Relaxed crystal structures

BiCuSBr2 (Cmcm), relaxed in r2SCAN+rVV10:
{"group": "Cmcm", "cell": {"a": 4.031, "b": 13.107, "c": 8.869}, "sites": [["Cu", "4a", 0, 0, 0], ["Bi", "4c", 0, 0.3029, 0.25], ["S", "4c", 0, 0.9387, 0.25], ["Br", "8f", 0, 0.6413, 0.0641]]}

BiCuSBr2 (Cmcm), no spin, relaxed in r2SCAN+rVV10:
{"group": "Cmcm", "cell": {"a": 4.032, "b": 13.107, "c": 8.869}, "sites": [["Bi", "4c", 0, 0.3029, 0.25], ["Cu", "4a", 0, 0, 0], ["S", "4c", 0, 0.9387, 0.25], ["Br", "8f", 0, 0.3587, 0.5641]]}

BiSn2S2Br3 (Cmcm), relaxed in r2SCAN+rVV10:
{"group": "Cmcm", "cell": {"a": 4.103, "b": 13.527, "c": 15.983}, "sites": [["Bi", "4c", 0, 0.1784, 0.25], ["Sn", "8f", 0, 0.129, 0.5324], ["S", "8f", 0, 0.2634, 0.0858], ["Br", "4c", 0, 0.8335, 0.25], ["Br", "8f", 0, 0.4376, 0.6404]]}

Ca4SiSBr2 (Imma), relaxed in r2SCAN+rVV10:
{"group": "Imma", "cell": {"a": 8.445, "b": 8.574, "c": 11.998}, "sites": [["Ca", "8h", 0, 0.0246, 0.2323], ["Ca", "8i", 0.2213, 0.25, 0.0093], ["Si", "4a", 0, 0, 0], ["S", "4c", 0.25, 0.25, 0.25], ["Br", "4b", 0, 0, 0.5], ["Br", "4d", 0.25, 0.25, 0.75]]}

Ca4SiSBr2 (Cccm), relaxed in r2SCAN+rVV10:
{"group": "Cccm", "cell": {"a": 8.403, "b": 12.137, "c": 8.354}, "sites": [["Ca", "8l", 0.2282, 0.019, 0], ["Ca", "8h", 0, 0.2385, 0.25], ["Si", "4e", 0.25, 0.25, 0], ["S", "4a", 0, 0, 0.25], ["Br", "4b", 0, 0.5, 0.25], ["Br", "4f", 0.25, 0.75, 0]]}

Ca4SnSBr2 (Cccm), relaxed in r2SCAN+rVV10:
{"group": "Cccm", "cell": {"a": 8.622, "b": 12.275, "c": 8.545}, "sites": [["Ca", "8l", 0.2256, 0.0082, 0], ["Ca", "8h", 0, 0.2367, 0.25], ["Sn", "4e", 0.25, 0.25, 0], ["S", "4a", 0, 0, 0.25], ["Br", "4b", 0, 0.5, 0.25], ["Br", "4f", 0.25, 0.75, 0]]}

NbMoS2Br2 (Imm2), relaxed in r2SCAN+rVV10:
{"group": "Imm2", "cell": {"a": 7.345, "b": 7.004, "c": 10.053}, "sites": [["Nb", "4c", 0.2086, 0, 0.0945], ["Mo", "4d", 0, 0.192, 0.8975], ["S", "4d", 0, 0.2572, 0.1297], ["S", "4c", 0.261, 0, 0.8613], ["Br", "4c", 0.2642, 0, 0.3726], ["Br", "4d", 0, 0.2484, 0.6246]]}

NbMoS2Br2 (Imm2), no spin, relaxed in r2SCAN+rVV10:
{"group": "Imm2", "cell": {"a": 7.377, "b": 7.141, "c": 9.798}, "sites": [["Nb", "4c", 0.2087, 0, 0.0945], ["Mo", "4d", 0, 0.1997, 0.908], ["S", "4d", 0, 0.2489, 0.1467], ["S", "4c", 0.2463, 0, 0.8554], ["Br", "4c", 0.2691, 0, 0.3827], ["Br", "4d", 0, 0.2546, 0.623]]}

NbTcS2Br2 (Imm2), relaxed in r2SCAN:
{"group": "Imm2", "cell": {"a": 7.209, "b": 7.066, "c": 10.092}, "sites": [["Nb", "4c", 0.1956, 0, 0.097], ["Tc", "4d", 0, 0.1986, 0.8969], ["S", "4d", 0, 0.2672, 0.1265], ["S", "4c", 0.2535, 0, 0.8647], ["Br", "4c", 0.2645, 0, 0.3748], ["Br", "4d", 0, 0.25, 0.6307]]}

NbReS2Br2 (Imm2), relaxed in r2SCAN+rVV10:
{"group": "Imm2", "cell": {"a": 7.163, "b": 7.009, "c": 10.007}, "sites": [["Nb", "4c", 0.1957, 0, 0.097], ["Re", "4d", 0, 0.1981, 0.8987], ["S", "4d", 0, 0.2714, 0.1287], ["S", "4c", 0.257, 0, 0.8616], ["Br", "4c", 0.2645, 0, 0.3773], ["Br", "4d", 0, 0.2488, 0.6318]]}

MoTcS2Br2 (Imm2), relaxed in r2SCAN:
{"group": "Imm2", "cell": {"a": 7.063, "b": 7.535, "c": 9.524}, "sites": [["Mo", "4c", 0.1886, 0, 0.0914], ["Tc", "4d", 0, 0.2251, 0.9002], ["S", "4d", 0, 0.2474, 0.1395], ["S", "4c", 0.2189, 0, 0.8522], ["Br", "4c", 0.259, 0, 0.3778], ["Br", "4d", 0, 0.2739, 0.6163]]}

BiSn2S2Br3 (Cmc21), relaxed in r2SCAN+rVV10:
{"group": "Cmc2_1", "cell": {"a": 4.141, "b": 13.596, "c": 16.23}, "sites": [["Sn", "4a", 0, 0.2072, 0.255], ["Bi", "4a", 0, 0.8946, 0.0301], ["Sn", "4a", 0, 0.8538, 0.4981], ["S", "4a", 0, 0.2938, 0.1013], ["S", "4a", 0, 0.2559, 0.4328], ["Br", "4a", 0, 0.5728, 0.1427], ["Br", "4a", 0, 0.5425, 0.4049], ["Br", "4a", 0, 0.85, 0.2725]]}

TiTcS2Br2 (Imm2), relaxed in r2SCAN:
{"group": "Imm2", "cell": {"a": 7.27, "b": 6.953, "c": 10.016}, "sites": [["Ti", "4c", 0.2122, 0, 0.095], ["Tc", "4d", 0, 0.1992, 0.903], ["S", "4d", 0, 0.2446, 0.1357], ["S", "4c", 0.2517, 0, 0.8678], ["Br", "4c", 0.2689, 0, 0.3804], ["Br", "4d", 0, 0.2499, 0.6317]]}

ZrTcS2Br2 (Imm2), relaxed in r2SCAN:
{"group": "Imm2", "cell": {"a": 7.691, "b": 7.054, "c": 10.124}, "sites": [["Zr", "4c", 0.2156, 0, 0.098], ["Tc", "4d", 0, 0.199, 0.9025], ["S", "4d", 0, 0.2524, 0.1365], ["S", "4c", 0.2368, 0, 0.8583], ["Br", "4c", 0.2804, 0, 0.3842], ["Br", "4d", 0, 0.2451, 0.6304]]}

TiTcS2Br2 (Imm2), relaxed in r2SCAN+rVV10:
{"group": "Imm2", "cell": {"a": 7.21, "b": 6.912, "c": 9.922}, "sites": [["Ti", "4c", 0.2129, 0, 0.0954], ["Tc", "4d", 0, 0.1997, 0.9024], ["S", "4d", 0, 0.2467, 0.1371], ["S", "4c", 0.254, 0, 0.8662], ["Br", "4c", 0.2671, 0, 0.3804], ["Br", "4d", 0, 0.2485, 0.6304]]}

TiTcS2Br2 (P-1), relaxed in r2SCAN+rVV10:
{"group": "P-1", "cell": {"a": 6.718, "b": 6.909, "c": 6.259, "alpha": 93.75, "beta": 93.78, "gamma": 61.24}, "sites": [["Tc", "2i", 0.2041, 0.8004, -0.0007], ["Ti", "2i", 0.2311, 0.1924, 0.0102], ["S", "2i", 0.0861, 0.0757, 0.2681], ["S", "2i", 0.5889, 0.0974, 0.2283], ["Br", "2i", 0.0942, 0.5854, 0.2499], ["Br", "2i", 0.5958, 0.5908, 0.2177]]}

TiTcS2Br2 (P-1), relaxed in r2SCAN+rVV10:
{"group": "P-1", "cell": {"a": 6.707, "b": 4.94, "c": 7.882, "alpha": 86.6, "beta": 90, "gamma": 88.12}, "sites": [["Tc", "2i", 0.9042, 0.8156, 0.1138], ["Ti", "2i", 0.3323, 0.7988, 0.1125], ["S", "2i", 0.1204, 0.715, 0.8926], ["S", "2i", 0.6361, 0.7396, 0.9149], ["Br", "2i", 0.1304, 0.7703, 0.3723], ["Br", "2i", 0.6276, 0.745, 0.3354]]}
